Relaxed structures: P63/mmc CuAlO2(11-20) on R-3 MnTiO3(01-12)

1 cell of CuAlO2(11-20) on 2 of MnTiO3(01-12), with [1-100] along [2-1-10]; the film is strained by +4.2% and −1.5% in the plane and −0.5% along its normal. The learned potential PET-MAD placed the film on the substrate, for up to three pairs of terminations. DFT then relaxed up to 6 Å on each side of the interface, with the rest of the substrate held and the rest of the film rigid, and the same atoms of each slab alone.

The interface (26 Al, 26 Cu, 20 Mn, 112 O and 20 Ti atoms), relaxed in r2SCAN+rVV10:
204
Lattice="5.113 0 0 0 11.1252 0 0 0 50.4" pbc="T T F"
O 4.367 4.11 7.373
O 4.367 9.672 7.373
O 3.488 1.232 7.465
O 3.488 6.794 7.465
Mn 2.685 3.129 7.779
Mn 2.685 8.692 7.779
Ti 4.895 0.194 7.88
Ti 4.895 5.756 7.88
O 1.069 1.783 8.326
O 1.069 7.345 8.326
O 1.59 4.75 8.462
O 1.59 10.312 8.462
Ti 2.424 0.683 9.178
Mn 0.052 3.321 9.199
Ti 2.424 6.245 9.178
Mn 0.052 8.883 9.199
O 4.234 5.508 9.584
O 4.234 11.07 9.584
O 3.269 2.635 9.672
O 3.269 8.197 9.672
O 1.831 0.795 10.942
O 1.831 6.357 10.942
O 0.869 3.552 11.062
O 0.869 9.114 11.062
Ti 2.561 2.758 11.363
Mn 5.109 5.547 11.398
Ti 2.561 8.321 11.363
Mn 5.109 11.11 11.398
O 3.556 4.17 12.05
O 3.556 9.733 12.05
O 4.114 1.631 12.166
O 4.114 7.194 12.166
Mn 2.557 0.214 12.92
Ti 0 3.06 12.879
Mn 2.557 5.777 12.92
Ti 0 8.623 12.879
O 1.679 2.257 13.165
O 1.679 7.819 13.165
O 0.68 4.977 13.337
O 0.68 10.539 13.337
O 4.433 3.175 14.632
O 4.433 8.738 14.632
O 3.433 0.332 14.804
O 3.433 5.895 14.804
Mn 2.557 2.375 15.049
Mn 2.557 7.938 15.049
Ti 0 5.092 15.09
Ti 0 10.654 15.09
O 0.999 0.958 15.803
O 0.999 6.52 15.803
O 1.557 3.981 15.919
O 1.557 9.544 15.919
Ti 2.557 5.41 16.632
Ti 2.557 10.972 16.632
Mn 0 2.564 16.673
Mn 0 8.126 16.673
O 4.236 4.606 16.918
O 4.236 10.169 16.918
O 3.237 1.764 17.09
O 3.237 7.326 17.09
O 1.876 5.525 18.385
O 1.876 11.087 18.385
O 0.877 2.682 18.557
O 0.877 8.245 18.557
Ti 2.557 1.879 18.843
Mn 0 4.725 18.802
Ti 2.557 7.441 18.843
Mn 0 10.287 18.802
O 3.545 3.301 19.524
O 4.114 0.758 19.645
O 4.124 6.328 19.646
O 3.565 8.864 19.55
Mn 2.471 4.88 20.312
Ti 0.012 7.737 20.35
Ti 0.003 2.182 20.378
Mn 2.599 10.5 20.389
O 1.7 6.956 20.64
O 1.689 1.401 20.679
O 0.631 4.079 20.828
O 0.747 9.688 20.816
O 4.375 2.28 22.074
O 4.519 7.892 22.085
O 3.286 5.061 22.164
O 3.537 10.551 22.267
Mn 2.678 7.196 22.452
Mn 2.532 1.598 22.58
Ti 4.993 4.158 22.59
Ti 0.18 9.737 22.578
O 0.771 5.643 23.168
O 1.089 0.096 23.279
O 1.67 8.729 23.358
O 1.407 3.132 23.522
Ti 2.466 4.711 23.809
Ti 2.83 10.178 23.95
O 3.978 3.843 24.239
Mn 0.226 1.614 24.424
Mn 0.468 7.305 24.427
O 4.255 9.169 24.396
O 3.398 0.834 24.564
O 2.716 6.412 24.576
O 4.798 6.246 26.118
O 1.369 0.636 26.156
Al 3.065 1.456 26.22
O 4.659 2.482 26.239
Cu 4.727 4.362 26.195
Al 3.095 7.074 26.186
O 1.522 8.12 26.182
Cu 1.404 9.938 26.276
Al 0.497 1.567 27.514
O 2.205 2.501 27.506
Cu 2.218 4.328 27.543
O 2.241 6.156 27.535
Al 0.558 7.141 27.486
O 3.961 8.068 27.515
O 3.914 0.568 27.581
Cu 3.914 9.88 27.607
O 1.367 0.625 28.948
Cu 4.797 4.344 28.901
O 4.807 6.19 28.93
Al 3.104 7.119 28.947
O 1.397 8.062 28.942
Al 3.073 1.563 28.962
O 4.774 2.496 28.957
Cu 1.377 9.906 28.965
O 2.247 6.182 30.35
Al 0.537 7.119 30.342
O 3.942 8.064 30.349
O 3.925 0.617 30.363
Al 0.52 1.563 30.352
O 2.231 2.507 30.352
Cu 2.246 4.345 30.351
Cu 3.928 9.903 30.359
O 1.377 0.618 31.763
Al 3.087 1.563 31.763
O 4.795 2.507 31.762
Cu 4.796 4.345 31.763
O 4.794 6.183 31.764
Al 3.085 7.126 31.763
O 1.379 8.069 31.763
Cu 1.377 9.906 31.763
O 3.934 0.618 33.172
Al 0.531 1.563 33.172
O 2.239 2.507 33.172
Cu 2.24 4.345 33.172
O 2.238 6.183 33.174
Al 0.529 7.126 33.173
O 3.936 8.069 33.173
Cu 3.933 9.906 33.172
O 1.377 0.618 34.582
Al 3.087 1.563 34.582
O 4.795 2.507 34.581
Cu 4.796 4.345 34.582
O 4.794 6.183 34.583
Al 3.085 7.126 34.583
O 1.379 8.069 34.582
Cu 1.377 9.906 34.582
O 3.934 0.618 35.991
Al 0.531 1.563 35.992
O 2.239 2.507 35.991
Cu 2.24 4.345 35.991
O 2.238 6.183 35.993
Al 0.529 7.126 35.992
O 3.936 8.069 35.992
Cu 3.933 9.906 35.991
O 1.377 0.618 37.401
Al 3.087 1.563 37.401
O 4.795 2.507 37.4
Cu 4.796 4.345 37.401
O 4.794 6.183 37.402
Al 3.085 7.126 37.401
O 1.379 8.069 37.401
Cu 1.377 9.906 37.401
O 3.936 0.62 38.8
Al 0.529 1.563 38.841
O 2.236 2.504 38.799
Cu 2.241 4.344 38.798
O 2.235 6.184 38.8
Al 0.528 7.127 38.842
O 3.937 8.067 38.801
Cu 3.936 9.906 38.799
O 1.39 0.625 40.246
Al 3.086 1.563 40.175
O 4.783 2.498 40.248
Cu 4.785 4.344 40.236
O 4.783 6.189 40.249
Al 3.085 7.125 40.176
O 1.39 8.061 40.249
Cu 1.39 9.905 40.235
Cu 2.215 4.342 41.548
Cu 3.958 9.904 41.549
O 3.995 0.594 41.604
O 2.18 2.527 41.607
O 2.179 6.157 41.605
O 3.994 8.09 41.608
Al 0.531 1.561 41.785
Al 0.529 7.123 41.787
Al 3.088 1.558 42.83
Al 3.086 7.122 42.831
Cu 4.555 4.339 43.048
O 1.602 0.634 43.098
O 4.574 2.482 43.101
O 4.572 6.197 43.098
O 1.601 8.044 43.104
Cu 1.622 9.902 43.05

The strained slab of P63/mmc CuAlO2(11-20) alone (26 Al, 26 Cu and 52 O atoms), relaxed in r2SCAN+rVV10:
104
Lattice="5.113 0 0 0 11.1252 0 0 0 30.24" pbc="T T F"
O 1.607 0.634 6.603
O 4.579 2.481 6.6
O 4.576 6.197 6.605
O 1.605 8.043 6.598
Cu 4.559 4.339 6.654
Cu 1.627 9.901 6.652
Al 3.093 1.558 6.872
Al 3.09 7.122 6.873
Al 0.535 1.561 7.915
Al 0.533 7.123 7.917
O 3.999 0.595 8.096
O 2.184 2.528 8.094
O 2.183 6.158 8.098
O 3.999 8.09 8.095
Cu 2.22 4.343 8.154
Cu 3.961 9.905 8.153
O 1.395 0.626 9.455
Al 3.091 1.563 9.526
O 4.788 2.498 9.452
Cu 4.79 4.344 9.466
O 4.787 6.189 9.455
Al 3.09 7.125 9.527
O 1.395 8.061 9.453
Cu 1.396 9.906 9.467
O 3.941 0.621 10.902
Al 0.534 1.563 10.861
O 2.241 2.505 10.901
Cu 2.245 4.345 10.904
O 2.24 6.184 10.902
Al 0.532 7.127 10.861
O 3.941 8.068 10.901
Cu 3.939 9.907 10.903
O 1.381 0.619 12.301
Al 3.092 1.564 12.301
O 4.8 2.508 12.3
Cu 4.801 4.346 12.301
O 4.798 6.184 12.302
Al 3.089 7.127 12.301
O 1.383 8.07 12.301
Cu 1.381 9.907 12.3
O 3.938 0.619 13.71
Al 0.535 1.564 13.71
O 2.243 2.508 13.71
Cu 2.244 4.346 13.71
O 2.242 6.184 13.712
Al 0.533 7.127 13.711
O 3.94 8.07 13.711
Cu 3.938 9.907 13.71
O 1.381 0.619 15.12
Al 3.092 1.564 15.12
O 4.8 2.508 15.119
Cu 4.801 4.346 15.12
O 4.798 6.184 15.121
Al 3.089 7.127 15.12
O 1.383 8.07 15.12
Cu 1.381 9.907 15.12
O 3.938 0.619 16.529
Al 0.535 1.564 16.529
O 2.243 2.508 16.529
Cu 2.244 4.346 16.529
O 2.242 6.184 16.53
Al 0.533 7.127 16.53
O 3.94 8.07 16.53
Cu 3.938 9.907 16.529
O 1.381 0.619 17.939
Al 3.092 1.564 17.939
O 4.8 2.508 17.938
Cu 4.801 4.346 17.939
O 4.798 6.184 17.94
Al 3.089 7.127 17.939
O 1.383 8.07 17.939
Cu 1.381 9.907 17.939
O 3.94 0.621 19.337
O 2.241 2.505 19.337
Cu 2.246 4.345 19.336
O 2.239 6.184 19.338
O 3.941 8.068 19.339
Cu 3.94 9.907 19.337
Al 0.534 1.564 19.379
Al 0.532 7.128 19.379
Al 3.09 1.564 20.713
Al 3.089 7.126 20.714
O 1.394 0.626 20.784
O 4.787 2.499 20.786
Cu 4.789 4.345 20.774
O 4.787 6.19 20.787
O 1.395 8.062 20.787
Cu 1.395 9.906 20.773
O 3.999 0.595 22.142
O 2.184 2.528 22.145
Cu 2.219 4.343 22.086
O 2.183 6.158 22.143
O 3.999 8.091 22.146
Cu 3.962 9.905 22.087
Al 0.535 1.562 22.323
Al 0.533 7.124 22.325
Al 3.092 1.559 23.367
Al 3.09 7.123 23.368
O 1.606 0.635 23.636
O 4.578 2.483 23.639
Cu 4.559 4.34 23.586
O 4.576 6.198 23.636
O 1.606 8.045 23.642
Cu 1.626 9.902 23.588
